Relaxed structures: Im-3m Nb(110) on P21/c ZrO2(110)

10 cells of Nb(110) on 2 of ZrO2(110), with [1-1-5] along [1-11]; the film is strained by +3.0% and −2.0% in the plane and −0.9% along its normal. The learned potential PET-MAD placed the film on the substrate, for up to three pairs of terminations. DFT then relaxed up to 6 Å on each side of the interface, with the rest of the substrate held and the rest of the film rigid, and the same atoms of each slab alone.

The interface (Nb50O80Zr40), relaxed in r2SCAN+rVV10:
170
Lattice="4.4875 7.2795 0 -6.1488 7.2795 0 0 0 40.96" pbc="T T F"
O -2.538 4.173 6.508
O -3.368 11.453 6.508
O 0.261 4.269 6.563
O -2.236 7.166 6.638
O 3.083 7.166 6.638
O -0.569 11.549 6.563
O -4.844 7.774 6.844
O 0.474 7.774 6.844
Zr 1.434 2.585 6.881
Zr 0.604 9.865 6.881
Zr -3.781 5.926 7.008
Zr 1.537 5.926 7.008
O -0.243 2.266 8.003
O -1.073 9.546 8.003
Zr -1.214 4.085 8.135
Zr -2.045 11.365 8.135
Zr -1.21 7.501 8.289
Zr 4.108 7.501 8.289
O -3.714 9.987 8.532
O 1.604 9.987 8.532
O 0.057 5.817 8.599
O -0.774 13.097 8.599
O -2.624 5.721 8.714
O 2.694 5.721 8.714
O -2.41 7.93 10.062
O 2.908 7.93 10.062
O -5.063 8.019 10.143
O 0.255 8.019 10.143
O -1.221 3.644 10.233
O -2.052 10.924 10.233
Zr -3.875 6.253 10.374
Zr 1.443 6.253 10.374
Zr -3.778 9.68 10.577
Zr 1.54 9.68 10.577
O 1.437 4.216 10.817
O 0.607 11.495 10.817
O -0.305 5.966 11.546
O -1.136 13.246 11.546
Zr -0.359 0.512 11.855
Zr -1.19 7.791 11.855
Zr -0.304 3.964 12.047
Zr -1.135 11.244 12.047
O -2.964 6.591 12.153
O 2.354 6.591 12.153
O -1.732 2.24 12.315
O 0.927 2.185 12.262
O -2.562 9.519 12.315
O 0.097 9.465 12.262
O -1.591 4.419 13.708
O -2.422 11.699 13.708
O 1.068 4.474 13.761
O 0.237 11.753 13.761
O -1.189 7.347 13.87
O 4.129 7.347 13.87
Zr -3.849 9.974 13.976
Zr 1.469 9.974 13.976
Zr -2.963 6.147 14.169
Zr 2.355 6.147 14.169
O -3.848 7.972 14.478
O 1.47 7.972 14.478
O 0.525 2.43 15.184
O -0.305 9.709 15.184
Zr -0.359 4.255 15.493
Zr -1.19 11.535 15.493
Zr -5.623 7.707 15.685
Zr -0.304 7.707 15.685
O -2.134 3.055 15.792
O -2.964 10.335 15.792
O -4.391 5.928 15.9
O 0.927 5.928 15.9
O -1.732 5.983 15.953
O 3.587 5.983 15.953
O -1.591 8.162 17.347
O 3.727 8.162 17.347
O -4.25 8.217 17.4
O 1.068 8.217 17.4
O -0.358 3.811 17.508
O -1.189 11.09 17.508
Zr -3.018 6.438 17.614
Zr 2.3 6.438 17.614
Zr -2.133 2.611 17.807
Zr -2.964 9.89 17.807
O -3.017 4.436 18.116
O 2.301 4.436 18.116
O -4.805 6.166 18.821
O 0.515 6.167 18.797
Zr -5.691 7.997 19.104
Zr -0.355 7.998 19.119
Zr 0.548 4.157 19.294
Zr -0.29 11.453 19.326
O -2.154 6.834 19.421
O 3.162 6.779 19.446
O 0.947 9.672 19.523
O -0.891 2.429 19.581
O -4.375 9.654 19.581
O -1.717 9.781 19.622
O -0.775 4.632 20.903
O 1.935 4.626 21.012
O -3.378 4.698 21.004
O -0.34 7.541 21.1
O -5.739 7.558 21.106
O -1.564 11.92 21.09
Zr -2.169 2.907 21.235
Zr -2.114 6.378 21.439
Zr -2.928 10.24 21.351
Zr 3.189 6.352 21.513
O -2.955 8.248 21.722
O 2.352 8.186 21.796
O 0.517 9.906 22.333
Zr 0.45 4.473 22.652
O 1.554 2.703 22.782
Zr -4.737 7.893 22.797
Zr -0.249 11.716 22.766
Zr 0.594 7.874 22.918
O -1.245 3.289 23.068
O 1.726 6.036 23.13
O -3.594 6.198 23.092
O -0.875 6.223 23.139
O -2.027 10.631 23.336
O -1.762 13.594 23.378
Nb -1.041 3.139 25.113
Nb -1.18 6.225 25.193
Nb 3.948 7.576 25.25
Nb -1.756 9.275 25.154
Nb -4.551 9.853 25.157
Nb -2.029 12.03 25.173
Nb 1.418 5.578 25.307
Nb -3.87 6.762 25.384
Nb 0.744 11.194 25.649
Nb 1.033 8.401 25.703
Nb 0.233 4.327 27.549
Nb -2.863 8.046 27.549
Nb -3.239 10.939 27.539
Nb 0.585 1.437 27.584
Nb -2.509 5.096 27.641
Nb 2.656 6.519 27.61
Nb -0.788 13.13 27.623
Nb -0.128 7.245 27.657
Nb 2.348 9.438 27.703
Nb -0.531 10.216 27.652
Nb -0.992 3.269 29.904
Nb 1.417 5.453 29.904
Nb -1.325 6.181 29.904
Nb -4.067 6.909 29.904
Nb 3.827 7.637 29.904
Nb 1.085 8.365 29.904
Nb -1.657 9.093 29.904
Nb -4.399 9.821 29.904
Nb 0.753 11.277 29.904
Nb -1.989 12.005 29.904
Nb 0.542 1.448 32.231
Nb 0.21 4.36 32.231
Nb -2.533 5.088 32.231
Nb 2.62 6.544 32.231
Nb -0.123 7.272 32.231
Nb -2.865 8 32.231
Nb 2.287 9.456 32.231
Nb -0.455 10.184 32.231
Nb -3.197 10.912 32.231
Nb -0.787 13.095 32.231
Nb -0.995 3.263 34.441
Nb 1.415 5.447 34.441
Nb -1.327 6.175 34.441
Nb -4.069 6.903 34.441
Nb 3.825 7.631 34.441
Nb 1.083 8.359 34.441
Nb -1.659 9.087 34.441
Nb -4.402 9.815 34.441
Nb 0.75 11.271 34.441
Nb -1.992 11.998 34.441

The strained slab of Im-3m Nb(110) alone (Nb50), relaxed in r2SCAN+rVV10:
50
Lattice="4.4875 7.2795 0 -6.1488 7.2795 0 0 0 22.4" pbc="T T F"
Nb -0.912 3.256 6.665
Nb 1.5 5.436 6.667
Nb -1.245 6.166 6.664
Nb -3.987 6.895 6.665
Nb 3.908 7.623 6.666
Nb 1.165 8.351 6.666
Nb -1.577 9.077 6.663
Nb -4.319 9.807 6.667
Nb 0.834 11.26 6.666
Nb -1.908 11.989 6.666
Nb 0.627 1.441 8.875
Nb 0.294 4.353 8.875
Nb -2.449 5.08 8.875
Nb 2.703 6.536 8.876
Nb -0.038 7.264 8.874
Nb -2.781 7.992 8.874
Nb 2.371 9.448 8.875
Nb -0.37 10.175 8.875
Nb -3.112 10.905 8.875
Nb -0.703 13.088 8.874
Nb -0.907 3.263 11.201
Nb 1.503 5.447 11.201
Nb -1.24 6.175 11.201
Nb -3.982 6.903 11.201
Nb 3.912 7.631 11.201
Nb 1.17 8.359 11.201
Nb -1.572 9.087 11.201
Nb -4.314 9.815 11.201
Nb 0.838 11.271 11.201
Nb -1.904 11.999 11.201
Nb 0.627 1.442 13.527
Nb 0.295 4.354 13.527
Nb -2.447 5.082 13.527
Nb 2.705 6.538 13.527
Nb -0.038 7.266 13.527
Nb -2.78 7.994 13.527
Nb 2.372 9.45 13.527
Nb -0.37 10.178 13.527
Nb -3.112 10.905 13.527
Nb -0.702 13.089 13.527
Nb -0.91 3.257 15.737
Nb 1.5 5.441 15.737
Nb -1.242 6.169 15.737
Nb -3.984 6.897 15.737
Nb 3.91 7.625 15.737
Nb 1.168 8.353 15.737
Nb -1.574 9.081 15.737
Nb -4.316 9.809 15.737
Nb 0.836 11.264 15.737
Nb -1.907 11.992 15.737
